Relaxed structures from a DFT study of these cases:
- a 2-atom Ru cluster on W(110)
- a single Ru adatom on W(110)
- a 3-atom Ru cluster on W(110)
- a 4-atom Ru cluster on W(110)
- a 5-atom Ru cluster on W(110)
- a 6-atom Ru cluster on W(110)

They can include metastable forms and reference structures, such as a clean host or a free molecule. Learned potentials proposed many of the starting structures, and made any amorphous part.

A slab (Ru3W96), relaxed in PBEsol with the first 48 atoms held:
99
Lattice="10.9275 -7.7269 0 7.285 10.3025 0 0 0 25.1433" pbc="T T F"
W 7.285 -5.151 1.995
W 10.017 -5.151 1.995
W 3.643 -2.575 1.995
W 6.375 -2.575 1.995
W 9.106 -2.575 1.995
W 11.838 -2.575 1.995
W 0 0 1.995
W 2.732 0 1.995
W 5.464 0 1.995
W 8.195 0 1.995
W 10.927 0 1.995
W 13.659 0 1.995
W 1.821 2.575 1.995
W 4.553 2.575 1.995
W 7.285 2.575 1.995
W 10.017 2.575 1.995
W 12.749 2.575 1.995
W 15.481 2.575 1.995
W 3.643 5.151 1.995
W 6.375 5.151 1.995
W 9.106 5.151 1.995
W 11.838 5.151 1.995
W 5.464 7.727 1.995
W 8.195 7.727 1.995
W 9.106 -6.439 4.227
W 5.464 -3.863 4.227
W 8.195 -3.863 4.227
W 10.927 -3.863 4.227
W 1.821 -1.288 4.227
W 4.553 -1.288 4.227
W 7.285 -1.288 4.227
W 10.017 -1.288 4.227
W 12.749 -1.288 4.227
W 0.911 1.288 4.227
W 3.643 1.288 4.227
W 6.375 1.288 4.227
W 9.106 1.288 4.227
W 11.838 1.288 4.227
W 14.57 1.288 4.227
W 2.732 3.863 4.227
W 5.464 3.863 4.227
W 8.195 3.863 4.227
W 10.927 3.863 4.227
W 13.659 3.863 4.227
W 4.553 6.439 4.227
W 7.285 6.44 4.227
W 10.017 6.44 4.227
W 6.375 9.015 4.227
W 2.728 -0.027 6.442
W 8.199 0.027 6.442
W 7.29 2.604 6.437
W 11.832 5.126 6.433
W 6.38 5.177 6.433
W 10.922 7.698 6.436
W 10.922 -7.721 6.466
W 7.277 -5.138 6.476
W 10.011 -5.141 6.474
W 6.373 -2.572 6.481
W 9.101 -2.561 6.476
W 11.844 -2.586 6.474
W 5.464 0 6.488
W 10.933 -0.006 6.466
W 13.662 -0.011 6.463
W 16.385 0.012 6.459
W 1.827 2.562 6.476
W 4.554 2.572 6.482
W 10.023 2.572 6.459
W 12.755 2.564 6.459
W 15.478 2.587 6.463
W 3.65 5.138 6.476
W 9.106 5.151 6.455
W 8.189 7.73 6.459
W 9.091 -6.412 8.624
W 11.83 -6.444 8.616
W 10.928 -3.863 8.629
W 10.026 -1.282 8.616
W 12.764 -1.315 8.624
W 15.477 -1.273 8.619
W 9.117 1.303 8.598
W 11.852 1.278 8.612
W 14.57 1.288 8.617
W 17.288 1.298 8.612
W 13.663 3.849 8.619
W 8.209 3.883 8.592
W 10.94 3.851 8.598
W 10.003 6.419 8.592
W 7.273 6.452 8.599
W 9.095 8.999 8.598
W 8.182 -3.803 8.71
W 4.517 -1.359 8.679
W 7.308 -1.224 8.692
W 3.619 1.225 8.692
W 6.41 1.36 8.681
W 2.748 3.803 8.71
W 5.495 3.911 8.665
W 12.718 6.394 8.664
Ru 5.471 -0.011 10.434
Ru 6.443 -2.692 10.464
Ru 4.498 2.677 10.463

A slab (Ru3W96, net moment 2 μB), relaxed in RPBE with the first 48 atoms held:
99
Lattice="11.0765 -7.8323 0 7.3843 10.443 0 0 0 25.4863" pbc="T T F"
W 7.384 -5.222 2.023
W 10.153 -5.222 2.023
W 3.692 -2.61 2.023
W 6.462 -2.61 2.023
W 9.231 -2.61 2.023
W 12 -2.61 2.023
W 0 0 2.023
W 2.769 0 2.023
W 5.538 0 2.023
W 8.307 0 2.023
W 11.076 0 2.023
W 13.846 0 2.023
W 1.846 2.61 2.023
W 4.615 2.61 2.023
W 7.384 2.61 2.023
W 10.153 2.61 2.023
W 12.923 2.61 2.023
W 15.692 2.61 2.023
W 3.693 5.222 2.023
W 6.462 5.222 2.023
W 9.231 5.222 2.023
W 12 5.222 2.023
W 5.538 7.832 2.023
W 8.307 7.832 2.023
W 9.231 -6.527 4.284
W 5.538 -3.916 4.284
W 8.307 -3.916 4.284
W 11.076 -3.916 4.284
W 1.846 -1.306 4.284
W 4.615 -1.306 4.284
W 7.384 -1.306 4.284
W 10.153 -1.306 4.284
W 12.923 -1.306 4.284
W 0.923 1.306 4.284
W 3.692 1.306 4.284
W 6.462 1.306 4.284
W 9.231 1.306 4.284
W 12 1.306 4.284
W 14.769 1.306 4.284
W 2.769 3.916 4.284
W 5.538 3.916 4.284
W 8.307 3.916 4.284
W 11.076 3.916 4.284
W 13.846 3.916 4.284
W 4.615 6.527 4.284
W 7.384 6.527 4.284
W 10.153 6.527 4.284
W 6.462 9.138 4.284
W 11.994 -2.609 6.55
W 2.792 0.019 6.527
W 5.557 0.015 6.527
W 11.082 -0.001 6.55
W 4.612 2.618 6.549
W 7.388 2.604 6.549
W 6.443 5.206 6.527
W 9.208 5.203 6.527
W 10.147 -5.223 6.556
W 12.916 -5.215 6.551
W 3.693 -2.608 6.571
W 6.455 -2.608 6.565
W 9.223 -2.616 6.554
W 14.758 -2.607 6.551
W 0.013 0.001 6.561
W 8.318 -0.004 6.551
W 13.853 0.005 6.554
W 10.16 2.604 6.551
W 12.929 2.612 6.556
W 15.703 2.606 6.566
W 11.987 5.22 6.561
W 14.758 5.227 6.565
W 5.544 7.829 6.564
W 8.306 7.83 6.571
W 12.003 -6.513 8.728
W 8.29 -3.923 8.743
W 11.063 -3.911 8.731
W 13.835 -3.903 8.732
W 7.404 -1.306 8.736
W 10.162 -1.312 8.73
W 12.914 -1.299 8.73
W 15.672 -1.304 8.737
W 3.698 1.341 8.711
W 6.473 1.306 8.714
W 9.242 1.293 8.732
W 12.013 1.301 8.731
W 14.786 1.313 8.744
W 5.526 3.915 8.714
W 8.302 3.879 8.711
W 11.073 3.903 8.728
W 13.841 3.922 8.739
W 16.619 3.911 8.739
W 1.891 -1.257 8.804
W 4.663 -1.245 8.763
W 7.336 6.464 8.761
W 10.107 6.477 8.804
W 12.875 6.526 8.833
W 6.508 9.14 8.835
Ru 3.717 -2.614 10.622
Ru 8.261 7.847 10.623
Ru 9.682 7.884 12.552

A slab (Ru3W96, net moment 1.6 μB), relaxed in PBEsol with the first 48 atoms held:
99
Lattice="10.9275 -7.7269 0 7.285 10.3025 0 0 0 25.1433" pbc="T T F"
W 7.285 -5.151 1.995
W 10.017 -5.151 1.995
W 3.643 -2.575 1.995
W 6.375 -2.575 1.995
W 9.106 -2.575 1.995
W 11.838 -2.575 1.995
W 0 0 1.995
W 2.732 0 1.995
W 5.464 0 1.995
W 8.195 0 1.995
W 10.927 0 1.995
W 13.659 0 1.995
W 1.821 2.575 1.995
W 4.553 2.575 1.995
W 7.285 2.575 1.995
W 10.017 2.575 1.995
W 12.749 2.575 1.995
W 15.481 2.575 1.995
W 3.643 5.151 1.995
W 6.375 5.151 1.995
W 9.106 5.151 1.995
W 11.838 5.151 1.995
W 5.464 7.727 1.995
W 8.195 7.727 1.995
W 9.106 -6.439 4.227
W 5.464 -3.863 4.227
W 8.195 -3.863 4.227
W 10.927 -3.863 4.227
W 1.821 -1.288 4.227
W 4.553 -1.288 4.227
W 7.285 -1.288 4.227
W 10.017 -1.288 4.227
W 12.749 -1.288 4.227
W 0.911 1.288 4.227
W 3.643 1.288 4.227
W 6.375 1.288 4.227
W 9.106 1.288 4.227
W 11.838 1.288 4.227
W 14.57 1.288 4.227
W 2.732 3.863 4.227
W 5.464 3.863 4.227
W 8.195 3.863 4.227
W 10.927 3.863 4.227
W 13.659 3.863 4.227
W 4.553 6.439 4.227
W 7.285 6.44 4.227
W 10.017 6.44 4.227
W 6.375 9.015 4.227
W 2.752 0.02 6.435
W 5.481 0.013 6.437
W 6.357 5.138 6.437
W 9.086 5.132 6.436
W 10.011 -5.153 6.464
W 12.742 -5.145 6.46
W 3.643 -2.574 6.478
W 6.37 -2.574 6.473
W 9.1 -2.581 6.462
W 11.833 -2.574 6.458
W 14.56 -2.572 6.46
W 0.01 0.002 6.469
W 8.206 -0.004 6.46
W 10.933 -0.001 6.458
W 13.666 0.005 6.462
W 4.55 2.583 6.458
W 7.289 2.569 6.458
W 10.023 2.569 6.46
W 12.755 2.577 6.465
W 15.491 2.571 6.473
W 11.828 5.15 6.469
W 14.56 5.156 6.473
W 5.468 7.725 6.472
W 8.194 7.726 6.477
W 11.84 -6.425 8.613
W 8.178 -3.869 8.626
W 10.915 -3.859 8.613
W 13.649 -3.85 8.616
W 7.308 -1.288 8.62
W 10.024 -1.293 8.612
W 12.742 -1.283 8.611
W 15.458 -1.287 8.621
W 4.606 -1.224 8.637
W 3.649 1.326 8.596
W 6.387 1.289 8.599
W 9.117 1.275 8.616
W 11.85 1.284 8.613
W 14.587 1.294 8.626
W 8.19 3.823 8.596
W 10.925 3.85 8.613
W 5.451 3.862 8.599
W 13.656 3.869 8.621
W 16.395 3.859 8.621
W 7.231 6.373 8.634
W 1.871 -1.235 8.673
W 9.965 6.386 8.675
W 12.701 6.442 8.708
W 6.423 9.013 8.71
Ru 3.651 -2.559 10.464
Ru 8.165 7.723 10.462
Ru 9.548 7.792 12.34

A slab (Ru4W96), relaxed in r2SCAN+rVV10 with the first 48 atoms held:
100
Lattice="10.9521 -7.7443 0 7.3014 10.3257 0 0 0 25.2" pbc="T T F"
W 7.301 -5.163 2
W 10.039 -5.163 2
W 3.651 -2.581 2
W 6.389 -2.581 2
W 9.127 -2.581 2
W 11.865 -2.581 2
W 0 0 2
W 2.738 0 2
W 5.476 0 2
W 8.214 0 2
W 10.952 0 2
W 13.69 0 2
W 1.825 2.581 2
W 4.563 2.581 2
W 7.301 2.581 2
W 10.039 2.581 2
W 12.778 2.581 2
W 15.516 2.581 2
W 3.651 5.163 2
W 6.389 5.163 2
W 9.127 5.163 2
W 11.865 5.163 2
W 5.476 7.744 2
W 8.214 7.744 2
W 9.127 -6.454 4.236
W 5.476 -3.872 4.236
W 8.214 -3.872 4.236
W 10.952 -3.872 4.236
W 1.825 -1.291 4.236
W 4.563 -1.291 4.236
W 7.301 -1.291 4.236
W 10.039 -1.291 4.236
W 12.778 -1.291 4.236
W 0.913 1.291 4.236
W 3.651 1.291 4.236
W 6.389 1.291 4.236
W 9.127 1.291 4.236
W 11.865 1.291 4.236
W 14.603 1.291 4.236
W 2.738 3.872 4.236
W 5.476 3.872 4.236
W 8.214 3.872 4.236
W 10.952 3.872 4.236
W 13.69 3.872 4.236
W 4.563 6.454 4.236
W 7.301 6.454 4.236
W 10.039 6.454 4.236
W 6.389 9.035 4.236
W 10.013 -5.176 6.467
W 12.761 -5.164 6.492
W 3.657 -2.58 6.496
W 6.391 -2.582 6.506
W 9.125 -2.581 6.506
W 11.859 -2.583 6.496
W 14.587 -2.572 6.491
W 0.012 -0.007 6.49
W 2.754 0.002 6.492
W 5.502 0.013 6.467
W 8.24 0.011 6.46
W 10.982 0.011 6.457
W 13.716 0.019 6.452
W 4.551 2.589 6.49
W 7.295 2.584 6.483
W 10.038 2.579 6.474
W 12.779 2.583 6.474
W 15.522 2.579 6.482
W 9.101 5.144 6.452
W 6.372 5.162 6.481
W 11.834 5.151 6.457
W 14.576 5.152 6.459
W 5.493 7.745 6.482
W 8.23 7.735 6.491
W 0.916 1.28 8.649
W 3.647 1.303 8.648
W 6.394 1.3 8.625
W 9.143 1.293 8.62
W 11.882 1.301 8.622
W 14.618 1.286 8.624
W 5.443 3.879 8.648
W 8.199 3.877 8.624
W 10.935 3.862 8.622
W 13.674 3.869 8.62
W 16.423 3.863 8.625
W 7.297 6.448 8.644
W 4.568 6.459 8.645
W 6.422 9.029 8.649
W 8.161 -3.919 8.724
W 10.901 -3.912 8.724
W 13.629 -3.878 8.736
W 1.885 -1.283 8.736
W 12.801 -1.253 8.692
W 4.615 -1.25 8.723
W 7.356 -1.245 8.725
W 10.079 -1.249 8.721
W 10.017 6.417 8.691
W 12.739 6.412 8.721
Ru 9.199 -2.619 10.493
Ru 12.067 -2.628 10.505
Ru 6.299 -2.539 10.493
Ru 10.738 7.796 10.505

A slab (Ru4W96), relaxed in RPBE with the first 48 atoms held:
100
Lattice="11.0765 -7.8323 0 7.3843 10.443 0 0 0 25.4863" pbc="T T F"
W 7.384 -5.222 2.023
W 10.153 -5.222 2.023
W 3.692 -2.61 2.023
W 6.462 -2.61 2.023
W 9.231 -2.61 2.023
W 12 -2.61 2.023
W 0 0 2.023
W 2.769 0 2.023
W 5.538 0 2.023
W 8.307 0 2.023
W 11.076 0 2.023
W 13.846 0 2.023
W 1.846 2.61 2.023
W 4.615 2.61 2.023
W 7.384 2.61 2.023
W 10.153 2.61 2.023
W 12.923 2.61 2.023
W 15.692 2.61 2.023
W 3.693 5.222 2.023
W 6.462 5.222 2.023
W 9.231 5.222 2.023
W 12 5.222 2.023
W 5.538 7.832 2.023
W 8.307 7.832 2.023
W 9.231 -6.527 4.284
W 5.538 -3.916 4.284
W 8.307 -3.916 4.284
W 11.076 -3.916 4.284
W 1.846 -1.306 4.284
W 4.615 -1.306 4.284
W 7.384 -1.306 4.284
W 10.153 -1.306 4.284
W 12.923 -1.306 4.284
W 0.923 1.306 4.284
W 3.692 1.306 4.284
W 6.462 1.306 4.284
W 9.231 1.306 4.284
W 12 1.306 4.284
W 14.769 1.306 4.284
W 2.769 3.916 4.284
W 5.538 3.916 4.284
W 8.307 3.916 4.284
W 11.076 3.916 4.284
W 13.846 3.916 4.284
W 4.615 6.527 4.284
W 7.384 6.527 4.284
W 10.153 6.527 4.284
W 6.462 9.138 4.284
W 10.124 -5.234 6.54
W 5.568 0.012 6.54
W 8.336 0.01 6.532
W 11.109 0.011 6.529
W 13.872 0.02 6.522
W 10.152 2.608 6.546
W 12.924 2.613 6.546
W 9.204 5.202 6.522
W 11.967 5.21 6.529
W 14.739 5.211 6.532
W 12.904 -5.222 6.566
W 3.699 -2.61 6.573
W 6.464 -2.611 6.585
W 9.228 -2.61 6.585
W 11.993 -2.612 6.574
W 14.751 -2.602 6.565
W 0.013 -0.007 6.562
W 2.787 0.001 6.566
W 4.602 2.618 6.562
W 7.377 2.613 6.555
W 15.699 2.608 6.555
W 6.444 5.221 6.553
W 5.555 7.833 6.553
W 8.325 7.823 6.565
W 0.925 1.293 8.737
W 3.69 1.319 8.737
W 6.468 1.316 8.714
W 9.249 1.309 8.709
W 12.019 1.315 8.71
W 14.784 1.301 8.713
W 5.507 3.925 8.737
W 8.293 3.921 8.713
W 11.057 3.906 8.71
W 13.827 3.912 8.709
W 16.608 3.906 8.714
W 4.621 6.535 8.734
W 7.379 6.519 8.734
W 6.492 9.13 8.737
W 8.251 -3.965 8.825
W 11.022 -3.956 8.825
W 13.787 -3.922 8.829
W 1.904 -1.298 8.829
W 4.67 -1.264 8.824
W 7.441 -1.257 8.826
W 10.197 -1.26 8.82
W 12.949 -1.267 8.791
W 10.128 6.489 8.791
W 12.88 6.482 8.82
Ru 12.219 -2.667 10.626
Ru 6.372 -2.572 10.615
Ru 9.305 -2.646 10.615
Ru 10.847 7.894 10.626

A slab (Ru4W96), relaxed in PBEsol with the first 48 atoms held:
100
Lattice="10.9275 -7.7269 0 7.285 10.3025 0 0 0 25.1433" pbc="T T F"
W 7.285 -5.151 1.995
W 10.017 -5.151 1.995
W 3.643 -2.575 1.995
W 6.375 -2.575 1.995
W 9.106 -2.575 1.995
W 11.838 -2.575 1.995
W 0 0 1.995
W 2.732 0 1.995
W 5.464 0 1.995
W 8.195 0 1.995
W 10.927 0 1.995
W 13.659 0 1.995
W 1.821 2.575 1.995
W 4.553 2.575 1.995
W 7.285 2.575 1.995
W 10.017 2.575 1.995
W 12.749 2.575 1.995
W 15.481 2.575 1.995
W 3.643 5.151 1.995
W 6.375 5.151 1.995
W 9.106 5.151 1.995
W 11.838 5.151 1.995
W 5.464 7.727 1.995
W 8.195 7.727 1.995
W 9.106 -6.439 4.227
W 5.464 -3.863 4.227
W 8.195 -3.863 4.227
W 10.927 -3.863 4.227
W 1.821 -1.288 4.227
W 4.553 -1.288 4.227
W 7.285 -1.288 4.227
W 10.017 -1.288 4.227
W 12.749 -1.288 4.227
W 0.911 1.288 4.227
W 3.643 1.288 4.227
W 6.375 1.288 4.227
W 9.106 1.288 4.227
W 11.838 1.288 4.227
W 14.57 1.288 4.227
W 2.732 3.863 4.227
W 5.464 3.863 4.227
W 8.195 3.863 4.227
W 10.927 3.863 4.227
W 13.659 3.863 4.227
W 4.553 6.439 4.227
W 7.285 6.44 4.227
W 10.017 6.44 4.227
W 6.375 9.015 4.227
W 9.989 -5.164 6.449
W 5.492 0.013 6.449
W 8.223 0.01 6.441
W 10.957 0.011 6.438
W 13.684 0.018 6.433
W 9.081 5.133 6.432
W 11.808 5.14 6.438
W 14.542 5.141 6.441
W 12.731 -5.152 6.475
W 3.649 -2.574 6.48
W 6.377 -2.576 6.492
W 9.104 -2.575 6.492
W 11.832 -2.577 6.48
W 14.553 -2.568 6.472
W 0.013 -0.007 6.472
W 2.75 0.002 6.475
W 4.54 2.583 6.472
W 7.277 2.579 6.464
W 10.015 2.574 6.455
W 12.75 2.578 6.455
W 15.488 2.572 6.464
W 6.357 5.15 6.462
W 5.481 7.728 6.462
W 8.213 7.719 6.472
W 0.913 1.273 8.624
W 3.64 1.304 8.624
W 6.38 1.302 8.6
W 9.124 1.296 8.594
W 11.859 1.301 8.596
W 14.587 1.284 8.598
W 16.385 3.849 8.6
W 5.431 3.873 8.623
W 8.179 3.868 8.598
W 10.906 3.85 8.596
W 13.641 3.855 8.594
W 4.56 6.447 8.618
W 7.278 6.431 8.617
W 6.407 9.005 8.623
W 8.123 -3.918 8.7
W 10.862 -3.909 8.697
W 13.596 -3.863 8.707
W 1.884 -1.287 8.707
W 4.619 -1.242 8.697
W 7.358 -1.233 8.701
W 10.075 -1.238 8.695
W 12.782 -1.244 8.666
W 9.984 6.396 8.666
W 12.692 6.389 8.694
Ru 9.17 -2.609 10.455
Ru 12.016 -2.623 10.465
Ru 6.299 -2.54 10.455
Ru 10.742 7.778 10.465

A slab (Ru5W96), relaxed in r2SCAN+rVV10 with the first 48 atoms held:
101
Lattice="10.9521 -7.7443 0 7.3014 10.3257 0 0 0 25.2" pbc="T T F"
W 7.301 -5.163 2
W 10.039 -5.163 2
W 3.651 -2.581 2
W 6.389 -2.581 2
W 9.127 -2.581 2
W 11.865 -2.581 2
W 0 0 2
W 2.738 0 2
W 5.476 0 2
W 8.214 0 2
W 10.952 0 2
W 13.69 0 2
W 1.825 2.581 2
W 4.563 2.581 2
W 7.301 2.581 2
W 10.039 2.581 2
W 12.778 2.581 2
W 15.516 2.581 2
W 3.651 5.163 2
W 6.389 5.163 2
W 9.127 5.163 2
W 11.865 5.163 2
W 5.476 7.744 2
W 8.214 7.744 2
W 9.127 -6.454 4.236
W 5.476 -3.872 4.236
W 8.214 -3.872 4.236
W 10.952 -3.872 4.236
W 1.825 -1.291 4.236
W 4.563 -1.291 4.236
W 7.301 -1.291 4.236
W 10.039 -1.291 4.236
W 12.778 -1.291 4.236
W 0.913 1.291 4.236
W 3.651 1.291 4.236
W 6.389 1.291 4.236
W 9.127 1.291 4.236
W 11.865 1.291 4.236
W 14.603 1.291 4.236
W 2.738 3.872 4.236
W 5.476 3.872 4.236
W 8.214 3.872 4.236
W 10.952 3.872 4.236
W 13.69 3.872 4.236
W 4.563 6.454 4.236
W 7.301 6.454 4.236
W 10.039 6.454 4.236
W 6.389 9.035 4.236
W 10.055 -5.181 6.492
W 12.791 -5.127 6.453
W 6.386 -2.586 6.479
W 9.114 -2.617 6.453
W 11.849 -2.563 6.491
W 14.594 -2.572 6.489
W 3.648 -2.55 6.462
W 2.741 0.036 6.458
W 5.476 0 6.474
W 8.211 -0.036 6.458
W 10.946 0.006 6.491
W 13.682 0.015 6.489
W 7.304 2.55 6.462
W 4.566 2.585 6.479
W 10.038 2.586 6.506
W 12.78 2.614 6.469
W 15.524 2.567 6.489
W 6.388 5.133 6.466
W 9.127 5.163 6.51
W 11.865 5.193 6.466
W 14.612 5.154 6.489
W 5.473 7.712 6.468
W 8.215 7.74 6.506
W 7.307 10.319 6.491
W 5.472 -3.864 8.622
W 8.228 -3.896 8.632
W 10.952 -3.872 8.64
W 13.676 -3.848 8.632
W 4.553 -1.27 8.625
W 7.288 -1.309 8.624
W 15.506 -1.295 8.633
W 3.664 1.309 8.624
W 6.399 1.269 8.625
W 14.603 1.291 8.637
W 5.48 3.863 8.622
W 13.699 3.877 8.633
W 10.006 -1.32 8.69
W 1.851 -1.243 8.722
W 12.767 -1.237 8.736
W 9.101 1.244 8.722
W 0.946 1.321 8.69
W 11.879 1.351 8.722
W 8.193 3.813 8.734
W 16.44 3.818 8.736
W 10.973 3.946 8.734
W 7.281 6.38 8.734
W 10.06 6.513 8.734
W 6.375 8.975 8.722
Ru 10.804 -7.516 10.505
Ru 11.104 -0.231 10.505
Ru 10.153 2.449 10.5
Ru 9.129 5.159 10.516
Ru 8.103 7.872 10.5

A slab (Ru5W96, net moment 0.9 μB), relaxed in r2SCAN+rVV10 with the first 48 atoms held:
101
Lattice="10.9521 -7.7443 0 7.3014 10.3257 0 0 0 25.2" pbc="T T F"
W 7.301 -5.163 2
W 10.039 -5.163 2
W 3.651 -2.581 2
W 6.389 -2.581 2
W 9.127 -2.581 2
W 11.865 -2.581 2
W 0 0 2
W 2.738 0 2
W 5.476 0 2
W 8.214 0 2
W 10.952 0 2
W 13.69 0 2
W 1.825 2.581 2
W 4.563 2.581 2
W 7.301 2.581 2
W 10.039 2.581 2
W 12.778 2.581 2
W 15.516 2.581 2
W 3.651 5.163 2
W 6.389 5.163 2
W 9.127 5.163 2
W 11.865 5.163 2
W 5.476 7.744 2
W 8.214 7.744 2
W 9.127 -6.454 4.236
W 5.476 -3.872 4.236
W 8.214 -3.872 4.236
W 10.952 -3.872 4.236
W 1.825 -1.291 4.236
W 4.563 -1.291 4.236
W 7.301 -1.291 4.236
W 10.039 -1.291 4.236
W 12.778 -1.291 4.236
W 0.913 1.291 4.236
W 3.651 1.291 4.236
W 6.389 1.291 4.236
W 9.127 1.291 4.236
W 11.865 1.291 4.236
W 14.603 1.291 4.236
W 2.738 3.872 4.236
W 5.476 3.872 4.236
W 8.214 3.872 4.236
W 10.952 3.872 4.236
W 13.69 3.872 4.236
W 4.563 6.454 4.236
W 7.301 6.454 4.236
W 10.039 6.454 4.236
W 6.389 9.035 4.236
W 7.311 -5.165 6.495
W 10.047 -5.169 6.503
W 3.645 -2.573 6.495
W 6.389 -2.582 6.509
W 9.132 -2.589 6.495
W 11.872 -2.566 6.462
W 2.73 0.006 6.503
W 5.467 0.002 6.495
W 8.21 -0.006 6.484
W 10.944 0.005 6.476
W 13.677 0.009 6.472
W 1.836 2.597 6.461
W 4.576 2.594 6.462
W 7.309 2.576 6.476
W 10.04 2.581 6.474
W 12.77 2.587 6.477
W 15.503 2.569 6.461
W 3.663 5.18 6.457
W 6.402 5.153 6.472
W 9.134 5.158 6.476
W 11.869 5.169 6.483
W 5.464 7.728 6.458
W 8.207 7.728 6.461
W 7.291 10.31 6.461
W 10.03 -1.286 8.648
W 12.761 -1.262 8.627
W 6.396 1.283 8.648
W 9.121 1.282 8.634
W 11.851 1.301 8.641
W 14.571 1.297 8.627
W 2.791 3.948 8.635
W 5.508 3.867 8.627
W 8.229 3.862 8.641
W 10.958 3.88 8.634
W 13.683 3.88 8.648
W 7.318 6.426 8.627
W 10.049 6.449 8.648
W 4.563 6.454 8.603
W 6.335 8.96 8.634
W 5.488 -3.855 8.651
W 8.27 -3.912 8.736
W 10.984 -3.804 8.704
W 4.507 -1.251 8.736
W 7.289 -1.309 8.652
W 3.704 1.343 8.704
W 16.375 3.819 8.705
W 9.094 8.967 8.705
W 0.911 1.289 8.754
Ru 10.33 -5.369 10.598
Ru 2.447 0.205 10.598
Ru 1.927 2.725 10.585
Ru 7.196 10.176 10.593
Ru 0.906 1.281 12.316

A slab (Ru5W96), relaxed in RPBE with the first 48 atoms held:
101
Lattice="11.0765 -7.8323 0 7.3843 10.443 0 0 0 25.4863" pbc="T T F"
W 7.384 -5.222 2.023
W 10.153 -5.222 2.023
W 3.692 -2.61 2.023
W 6.462 -2.61 2.023
W 9.231 -2.61 2.023
W 12 -2.61 2.023
W 0 0 2.023
W 2.769 0 2.023
W 5.538 0 2.023
W 8.307 0 2.023
W 11.076 0 2.023
W 13.846 0 2.023
W 1.846 2.61 2.023
W 4.615 2.61 2.023
W 7.384 2.61 2.023
W 10.153 2.61 2.023
W 12.923 2.61 2.023
W 15.692 2.61 2.023
W 3.693 5.222 2.023
W 6.462 5.222 2.023
W 9.231 5.222 2.023
W 12 5.222 2.023
W 5.538 7.832 2.023
W 8.307 7.832 2.023
W 9.231 -6.527 4.284
W 5.538 -3.916 4.284
W 8.307 -3.916 4.284
W 11.076 -3.916 4.284
W 1.846 -1.306 4.284
W 4.615 -1.306 4.284
W 7.384 -1.306 4.284
W 10.153 -1.306 4.284
W 12.923 -1.306 4.284
W 0.923 1.306 4.284
W 3.692 1.306 4.284
W 6.462 1.306 4.284
W 9.231 1.306 4.284
W 12 1.306 4.284
W 14.769 1.306 4.284
W 2.769 3.916 4.284
W 5.538 3.916 4.284
W 8.307 3.916 4.284
W 11.076 3.916 4.284
W 13.846 3.916 4.284
W 4.615 6.527 4.284
W 7.384 6.527 4.284
W 10.153 6.527 4.284
W 6.462 9.138 4.284
W 12.937 -5.185 6.522
W 3.688 -2.577 6.533
W 6.459 -2.616 6.55
W 9.217 -2.648 6.522
W 2.771 0.038 6.528
W 5.538 0 6.546
W 8.305 -0.039 6.528
W 4.618 2.615 6.55
W 7.389 2.577 6.533
W 12.923 2.645 6.541
W 6.463 5.189 6.537
W 11.998 5.254 6.537
W 5.538 7.798 6.541
W 10.17 -5.242 6.564
W 11.983 -2.591 6.564
W 14.76 -2.6 6.56
W 11.07 0.008 6.569
W 13.836 0.016 6.563
W 10.152 2.616 6.585
W 15.701 2.594 6.563
W 9.23 5.221 6.591
W 14.778 5.211 6.56
W 8.309 7.827 6.585
W 7.39 10.436 6.569
W 5.535 -3.903 8.71
W 8.322 -3.939 8.719
W 11.077 -3.916 8.727
W 13.831 -3.893 8.719
W 4.606 -1.28 8.713
W 7.373 -1.326 8.712
W 15.682 -1.313 8.721
W 3.704 1.327 8.712
W 6.471 1.28 8.713
W 14.769 1.305 8.725
W 5.541 3.902 8.71
W 13.855 3.924 8.721
W 1.875 -1.252 8.819
W 10.12 -1.336 8.788
W 12.913 -1.252 8.829
W 0.957 1.337 8.788
W 9.202 1.252 8.819
W 12.012 1.369 8.823
W 8.285 3.851 8.833
W 16.625 3.863 8.829
W 11.099 3.995 8.834
W 7.362 6.448 8.834
W 10.176 6.593 8.833
W 6.45 9.074 8.823
Ru 10.909 -7.589 10.626
Ru 11.246 -0.245 10.627
Ru 10.262 2.479 10.619
Ru 9.232 5.219 10.634
Ru 8.201 7.959 10.619
